Relaxed structures from a DFT study of Mo((CH3)3CN)2 adsorbed on Si-terminated Mo3Si(110)

They can include metastable forms and reference structures, such as a clean host or a free molecule. Learned potentials proposed many of the starting structures, and made any amorphous part.

A slab (C8H18Mo73N2Si36), relaxed in rev-vdW-DF2 with the first 48 atoms held:
137
Lattice="14.6733 0 0 -4.8911 13.8341 0 0 0 25" pbc="T T F"
Si 7.337 0 6
Si 3.261 1.153 6
Si -0.815 2.306 6
Si 9.782 3.459 6
Si 5.706 4.611 6
Si 1.63 5.764 6
Si -2.446 6.917 6
Si 8.152 8.07 6
Si 4.076 9.223 6
Si 0 10.376 6
Si -4.076 11.528 6
Si 6.522 12.681 6
Mo 0.815 0.288 6.865
Mo 9.782 0.865 6.865
Mo 7.337 2.594 6.865
Mo 1.63 3.17 6.865
Mo -0.815 4.9 6.865
Mo 8.152 5.476 6.865
Mo 5.706 7.205 6.865
Mo 0 7.782 6.865
Mo -2.446 9.511 6.865
Mo 6.521 10.087 6.865
Mo 4.076 11.817 6.865
Mo -1.63 12.393 6.865
Mo 5.299 0.576 7.729
Mo 12.635 0.576 7.729
Mo 4.484 2.882 7.729
Mo 11.82 2.882 7.729
Mo 3.668 5.188 7.729
Mo 11.005 5.188 7.729
Mo 2.853 7.493 7.729
Mo 10.19 7.493 7.729
Mo 2.038 9.799 7.729
Mo 9.375 9.799 7.729
Mo 1.223 12.105 7.729
Mo 8.559 12.105 7.729
Mo 8.152 0.288 8.594
Mo 2.446 0.865 8.594
Mo 0 2.594 8.594
Mo 8.967 3.17 8.594
Mo 6.522 4.9 8.594
Mo 0.815 5.476 8.594
Mo -1.63 7.205 8.594
Mo 7.337 7.782 8.594
Mo 4.891 9.511 8.594
Mo -0.815 10.087 8.594
Mo -3.261 11.817 8.594
Mo 5.706 12.393 8.594
Si 0.005 0.006 9.43
Si 10.589 1.15 9.43
Si 6.518 2.317 9.438
Si 2.425 3.446 9.444
Si -1.613 4.617 9.435
Si 8.952 5.758 9.434
Si 4.903 6.922 9.437
Si 0.794 8.066 9.438
Si -3.256 9.212 9.422
Si 7.332 10.373 9.443
Si 3.265 11.518 9.441
Si -0.831 12.68 9.444
Mo 12.953 1.984 10.321
Mo 10.698 3.78 10.315
Mo 4.787 4.29 10.308
Mo 2.534 6.088 10.321
Mo 11.311 6.589 10.322
Mo 9.063 8.382 10.32
Mo 3.157 8.898 10.311
Mo 7.425 13.006 10.314
Mo 1.574 13.524 10.278
Mo 4.155 1.449 10.376
Mo 0.867 10.714 10.37
Mo 9.697 11.205 10.354
Mo 8.581 1.738 11.149
Mo -1.243 8.628 11.141
Mo -2.062 10.929 11.088
Mo -2.889 13.246 11.112
Mo 4.497 13.261 11.148
Mo 1.201 1.718 11.169
Mo 0.409 4.037 11.171
Mo 7.75 4.04 11.158
Mo -0.408 6.333 11.165
Mo 6.927 6.34 11.159
Mo 6.108 8.643 11.162
Mo 5.298 10.949 11.159
Mo 11.337 1.416 12.108
Mo 5.843 2.064 12.065
Mo 3.186 3.689 12.105
Mo 12.3 4.349 12.11
Mo 9.703 6.023 12.11
Mo 4.132 6.652 12.114
Mo 1.53 8.365 12.104
Mo 10.668 8.951 12.108
Mo 8.064 10.634 12.091
Mo 2.533 11.282 12.081
Mo -0.065 12.966 12.082
Mo 9.02 13.578 12.095
Si 13.77 2.28 12.699
Si 9.861 3.488 12.685
Si 5.616 4.588 12.675
Si 1.711 5.796 12.693
Si 12.147 6.883 12.691
Si 8.225 8.098 12.694
Si 3.982 9.199 12.685
Si 6.593 12.709 12.688
Si 2.392 13.803 12.658
Si 3.227 1.111 12.779
Si -0.029 10.43 12.776
Si 10.506 11.52 12.78
Mo -1.939 11.808 13.82
N -1.144 13.744 14.038
H 5.85 1.681 14.571
H 4.331 2.519 15.032
H 10.982 8.69 15.037
H -1.18 8.367 15.072
C 5.014 1.703 15.304
N -2.113 10.873 15.3
H 1.281 13.061 15.254
C 4.305 0.348 15.377
H 2.385 1.222 15.932
C 0.403 13.141 15.912
C 11.02 9.153 16.037
H -0.063 12.15 15.987
C -1.153 8.793 16.087
H 10.211 9.895 16.103
H -0.173 9.269 16.236
C 3.105 0.488 16.33
H 5.461 1.939 16.283
C -2.287 9.815 16.268
H -2.3 13.358 16.446
H -1.262 7.975 16.815
H 10.844 8.364 16.785
H 0.746 13.441 16.914
H 3.44 0.832 17.32
C -2.231 10.438 17.675
H -1.264 10.932 17.843
H -3.031 11.182 17.799
H -2.36 9.655 18.437

A slab (C8H18Mo73N2Si36), relaxed in rev-vdW-DF2 with the first 48 atoms held:
137
Lattice="14.6733 0 0 -4.8911 13.8341 0 0 0 25" pbc="T T F"
Si 7.337 0 6
Si 3.261 1.153 6
Si -0.815 2.306 6
Si 9.782 3.459 6
Si 5.706 4.611 6
Si 1.63 5.764 6
Si -2.446 6.917 6
Si 8.152 8.07 6
Si 4.076 9.223 6
Si 0 10.376 6
Si -4.076 11.528 6
Si 6.522 12.681 6
Mo 0.815 0.288 6.865
Mo 9.782 0.865 6.865
Mo 7.337 2.594 6.865
Mo 1.63 3.17 6.865
Mo -0.815 4.9 6.865
Mo 8.152 5.476 6.865
Mo 5.706 7.205 6.865
Mo 0 7.782 6.865
Mo -2.446 9.511 6.865
Mo 6.521 10.087 6.865
Mo 4.076 11.817 6.865
Mo -1.63 12.393 6.865
Mo 5.299 0.576 7.729
Mo 12.635 0.576 7.729
Mo 4.484 2.882 7.729
Mo 11.82 2.882 7.729
Mo 3.668 5.188 7.729
Mo 11.005 5.188 7.729
Mo 2.853 7.493 7.729
Mo 10.19 7.493 7.729
Mo 2.038 9.799 7.729
Mo 9.375 9.799 7.729
Mo 1.223 12.105 7.729
Mo 8.559 12.105 7.729
Mo 8.152 0.288 8.594
Mo 2.446 0.865 8.594
Mo 0 2.594 8.594
Mo 8.967 3.17 8.594
Mo 6.522 4.9 8.594
Mo 0.815 5.476 8.594
Mo -1.63 7.205 8.594
Mo 7.337 7.782 8.594
Mo 4.891 9.511 8.594
Mo -0.815 10.087 8.594
Mo -3.261 11.817 8.594
Mo 5.706 12.393 8.594
Si 0.017 0.005 9.436
Si 10.582 1.147 9.439
Si 6.54 2.309 9.441
Si 2.441 3.446 9.443
Si -1.613 4.618 9.437
Si 8.963 5.757 9.424
Si 4.911 6.923 9.422
Si 0.802 8.078 9.444
Si -3.259 9.223 9.444
Si 7.328 10.38 9.424
Si 3.276 11.536 9.44
Si -0.829 12.677 9.441
Mo 2.492 6.07 10.25
Mo 4.175 1.482 10.312
Mo 12.947 1.985 10.317
Mo 10.695 3.781 10.317
Mo 11.319 6.592 10.322
Mo 3.2 8.893 10.349
Mo 0.916 10.695 10.313
Mo 9.688 11.206 10.323
Mo 7.434 13.005 10.32
Mo 1.537 13.511 10.325
Mo 4.817 4.317 10.351
Mo 9.042 8.384 10.364
Mo 7.751 4.041 11.149
Mo 6.959 6.329 11.101
Mo 6.129 8.675 11.099
Mo 5.308 10.952 11.147
Mo 1.224 1.731 11.163
Mo 8.561 1.726 11.169
Mo 0.405 4.039 11.168
Mo -0.409 6.336 11.17
Mo -1.226 8.643 11.165
Mo -2.04 10.95 11.165
Mo -2.851 13.259 11.166
Mo 4.482 13.259 11.168
Mo 4.185 6.671 12.024
Mo 11.344 1.417 12.111
Mo 5.776 2.072 12.108
Mo 3.217 3.747 12.088
Mo 12.303 4.349 12.113
Mo 9.709 6.027 12.1
Mo 1.593 8.328 12.087
Mo 10.662 8.957 12.116
Mo 8.081 10.636 12.103
Mo 2.533 11.242 12.107
Mo -0.073 12.944 12.112
Mo 9.046 13.573 12.108
Si 3.346 1.193 12.68
Si 13.784 2.277 12.688
Si 9.863 3.487 12.685
Si 1.755 5.809 12.69
Si 12.147 6.888 12.695
Si 0.088 10.396 12.681
Si 10.518 11.5 12.694
Si 6.603 12.709 12.688
Si 2.365 13.808 12.694
Si 8.183 8.079 12.786
Si 5.682 4.618 12.861
Si 4.053 9.197 12.86
Mo 5.911 7.293 13.771
N 6.128 5.468 14.4
N 4.953 8.87 14.391
H 4.756 11.594 14.739
H 6.843 2.866 14.919
H 8.263 3.926 15.104
H 3.172 10.862 15.136
H 6.893 10.446 15.465
C 4.215 10.983 15.477
C 7.305 3.635 15.56
H 4.547 3.676 15.661
C 6.385 4.851 15.719
C 4.891 9.618 15.672
H 8.014 6.219 16.186
C 6.322 9.837 16.184
C 5.036 4.412 16.316
H 3.052 8.616 16.268
H 6.852 8.881 16.312
H 4.361 5.274 16.425
H 4.196 11.529 16.432
H 7.505 3.186 16.544
C 7.064 5.883 16.628
C 4.063 8.79 16.668
H 6.413 6.758 16.779
H 4.53 7.811 16.851
H 6.311 10.358 17.154
H 5.19 3.953 17.304
H 7.272 5.451 17.618
H 3.975 9.32 17.628

A slab (C8H18Mo73N2Si36), relaxed in rev-vdW-DF2 with the first 48 atoms held:
137
Lattice="14.6733 0 0 -4.8911 13.8341 0 0 0 25" pbc="T T F"
Si 7.337 0 6
Si 3.261 1.153 6
Si -0.815 2.306 6
Si 9.782 3.459 6
Si 5.706 4.611 6
Si 1.63 5.764 6
Si -2.446 6.917 6
Si 8.152 8.07 6
Si 4.076 9.223 6
Si 0 10.376 6
Si -4.076 11.528 6
Si 6.522 12.681 6
Mo 0.815 0.288 6.865
Mo 9.782 0.865 6.865
Mo 7.337 2.594 6.865
Mo 1.63 3.17 6.865
Mo -0.815 4.9 6.865
Mo 8.152 5.476 6.865
Mo 5.706 7.205 6.865
Mo 0 7.782 6.865
Mo -2.446 9.511 6.865
Mo 6.521 10.087 6.865
Mo 4.076 11.817 6.865
Mo -1.63 12.393 6.865
Mo 5.299 0.576 7.729
Mo 12.635 0.576 7.729
Mo 4.484 2.882 7.729
Mo 11.82 2.882 7.729
Mo 3.668 5.188 7.729
Mo 11.005 5.188 7.729
Mo 2.853 7.493 7.729
Mo 10.19 7.493 7.729
Mo 2.038 9.799 7.729
Mo 9.375 9.799 7.729
Mo 1.223 12.105 7.729
Mo 8.559 12.105 7.729
Mo 8.152 0.288 8.594
Mo 2.446 0.865 8.594
Mo 0 2.594 8.594
Mo 8.967 3.17 8.594
Mo 6.522 4.9 8.594
Mo 0.815 5.476 8.594
Mo -1.63 7.205 8.594
Mo 7.337 7.782 8.594
Mo 4.891 9.511 8.594
Mo -0.815 10.087 8.594
Mo -3.261 11.817 8.594
Mo 5.706 12.393 8.594
Si 6.525 2.31 9.428
Si 2.434 3.453 9.431
Si -1.628 4.622 9.429
Si 8.948 5.753 9.443
Si 4.908 6.923 9.434
Si 0.799 8.065 9.43
Si -3.248 9.23 9.436
Si 7.32 10.37 9.437
Si 3.273 11.53 9.43
Si -0.815 12.68 9.445
Si -4.887 13.826 9.442
Si 10.581 1.146 9.459
Mo 4.166 1.474 10.317
Mo 12.987 1.986 10.272
Mo 4.799 4.29 10.321
Mo 2.547 6.088 10.313
Mo 11.309 6.601 10.305
Mo 9.057 8.393 10.321
Mo 3.156 8.899 10.312
Mo 0.914 10.693 10.323
Mo 9.68 11.211 10.307
Mo 10.682 3.751 10.364
Mo 7.384 13.017 10.367
Mo 1.561 13.512 10.365
Mo 8.514 1.73 11.109
Mo 0.428 4.038 11.145
Mo 5.285 10.941 11.138
Mo 4.485 13.235 11.15
Mo 1.23 1.731 11.159
Mo 7.714 4.028 11.161
Mo -0.397 6.349 11.153
Mo 6.925 6.346 11.171
Mo -1.22 8.649 11.158
Mo 6.111 8.64 11.158
Mo -2.043 10.954 11.164
Mo -2.854 13.258 11.162
Mo 12.381 4.378 12.021
Mo 11.29 1.438 12.122
Mo 5.755 2.047 12.1
Mo 3.181 3.719 12.106
Mo 9.717 6.011 12.108
Mo 4.149 6.654 12.112
Mo 1.555 8.332 12.111
Mo 10.669 8.957 12.104
Mo 8.071 10.641 12.093
Mo 2.519 11.258 12.115
Mo -0.09 12.94 12.102
Mo 9.015 13.586 12.096
Si 3.329 1.18 12.692
Si 13.765 2.281 12.679
Si 9.746 3.474 12.739
Si 5.618 4.582 12.702
Si 1.71 5.793 12.682
Si 12.148 6.891 12.679
Si 8.232 8.094 12.695
Si 3.991 9.186 12.669
Si 0.074 10.405 12.693
Si 10.5 11.51 12.679
Si 2.329 13.822 12.807
Si 6.583 12.643 12.888
Mo 9.533 0.337 13.719
N 10.202 2.268 14.007
N 5.72 12.755 14.474
H 5.979 10.032 14.619
H 11.608 4.495 15.054
H 4.335 10.482 15.161
H 9.858 4.753 15.262
H 7.961 11.415 15.316
H 12.628 2.295 15.441
C 10.488 2.658 15.438
C 5.401 10.494 15.435
C 10.72 4.16 15.61
C 5.872 11.927 15.698
H 11.657 0.844 15.752
C 11.727 1.92 15.949
H 8.363 2.859 15.878
H 8.961 1.189 16.048
C 7.355 11.894 16.102
C 9.22 2.255 16.211
H 5.535 9.883 16.341
H 7.756 12.904 16.268
H 3.971 12.601 16.519
H 10.88 4.381 16.677
C 5.025 12.522 16.829
H 11.847 2.079 17.032
H 7.476 11.315 17.029
H 5.388 13.515 17.125
H 9.349 2.383 17.297
H 5.069 11.869 17.713

A slab (C8H18Mo73N2Si36), relaxed in rev-vdW-DF2 with the first 48 atoms held:
137
Lattice="14.6733 0 0 -4.8911 13.8341 0 0 0 25" pbc="T T F"
Si 7.337 0 6
Si 3.261 1.153 6
Si -0.815 2.306 6
Si 9.782 3.459 6
Si 5.706 4.611 6
Si 1.63 5.764 6
Si -2.446 6.917 6
Si 8.152 8.07 6
Si 4.076 9.223 6
Si 0 10.376 6
Si -4.076 11.528 6
Si 6.522 12.681 6
Mo 0.815 0.288 6.865
Mo 9.782 0.865 6.865
Mo 7.337 2.594 6.865
Mo 1.63 3.17 6.865
Mo -0.815 4.9 6.865
Mo 8.152 5.476 6.865
Mo 5.706 7.205 6.865
Mo 0 7.782 6.865
Mo -2.446 9.511 6.865
Mo 6.521 10.087 6.865
Mo 4.076 11.817 6.865
Mo -1.63 12.393 6.865
Mo 5.299 0.576 7.729
Mo 12.635 0.576 7.729
Mo 4.484 2.882 7.729
Mo 11.82 2.882 7.729
Mo 3.668 5.188 7.729
Mo 11.005 5.188 7.729
Mo 2.853 7.493 7.729
Mo 10.19 7.493 7.729
Mo 2.038 9.799 7.729
Mo 9.375 9.799 7.729
Mo 1.223 12.105 7.729
Mo 8.559 12.105 7.729
Mo 8.152 0.288 8.594
Mo 2.446 0.865 8.594
Mo 0 2.594 8.594
Mo 8.967 3.17 8.594
Mo 6.522 4.9 8.594
Mo 0.815 5.476 8.594
Mo -1.63 7.205 8.594
Mo 7.337 7.782 8.594
Mo 4.891 9.511 8.594
Mo -0.815 10.087 8.594
Mo -3.261 11.817 8.594
Mo 5.706 12.393 8.594
Si 0.005 0.009 9.427
Si 10.587 1.155 9.426
Si 6.517 2.319 9.437
Si 2.429 3.447 9.438
Si -1.614 4.62 9.437
Si 8.95 5.76 9.433
Si 4.903 6.915 9.43
Si 0.793 8.067 9.447
Si -3.246 9.228 9.437
Si 7.331 10.374 9.435
Si 3.272 11.516 9.425
Si -0.848 12.665 9.474
Mo 12.94 1.99 10.318
Mo 10.69 3.791 10.315
Mo 4.789 4.283 10.313
Mo 2.54 6.074 10.319
Mo 11.315 6.597 10.322
Mo 9.052 8.387 10.311
Mo 3.162 8.886 10.304
Mo 9.697 11.22 10.343
Mo 7.427 13.015 10.305
Mo 1.582 13.529 10.267
Mo 4.149 1.438 10.38
Mo 0.887 10.704 10.361
Mo 1.191 1.726 11.148
Mo 8.575 1.743 11.14
Mo 5.304 10.947 11.145
Mo 4.504 13.269 11.136
Mo 0.408 4.04 11.164
Mo 7.743 4.041 11.153
Mo -0.401 6.341 11.168
Mo 6.919 6.335 11.16
Mo -1.251 8.636 11.182
Mo 6.107 8.637 11.151
Mo -2.104 10.934 11.216
Mo -2.909 13.26 11.157
Mo 2.609 11.287 12.026
Mo 11.322 1.425 12.099
Mo 5.806 2.039 12.076
Mo 3.19 3.674 12.111
Mo 12.291 4.353 12.11
Mo 9.699 6.021 12.107
Mo 4.141 6.639 12.108
Mo 1.566 8.334 12.119
Mo 10.649 8.939 12.093
Mo 8.048 10.626 12.078
Mo -0.025 12.956 12.054
Mo 9.002 13.596 12.098
Si 13.768 2.301 12.684
Si 9.855 3.489 12.686
Si 5.62 4.567 12.687
Si 1.719 5.777 12.696
Si 12.142 6.879 12.698
Si 8.216 8.088 12.682
Si 4 9.18 12.676
Si 0.049 10.33 12.749
Si 6.583 12.712 12.671
Si 2.403 13.827 12.661
Si 3.279 1.11 12.832
Si 10.426 11.449 12.842
Mo -2.082 12.536 13.645
N -0.294 11.584 13.966
N -3.725 11.993 14.51
H 8.681 13.493 14.579
H 2.283 12.205 14.938
H 8.377 11.001 14.975
H 2.04 10.438 15.055
H 0.248 0.533 15.378
C 0.222 11.611 15.372
C 1.738 11.41 15.471
C 9.318 13.535 15.485
H 0.4 13.784 15.462
H -0.157 9.494 15.7
C 10.062 12.208 15.679
C 9.071 11.046 15.829
H 9.604 10.084 15.886
H -1.233 13.187 15.87
H -1.564 10.533 16.021
C -0.147 12.976 15.969
C -0.472 10.462 16.122
H 8.642 13.742 16.33
H 2.043 11.437 16.529
H 8.475 11.175 16.745
H -3.055 13.145 16.891
C -3.76 12.304 16.952
H 0.076 13.01 17.046
H -3.196 11.377 17.123
H -0.208 10.476 17.19
H 10.261 12.474 17.82
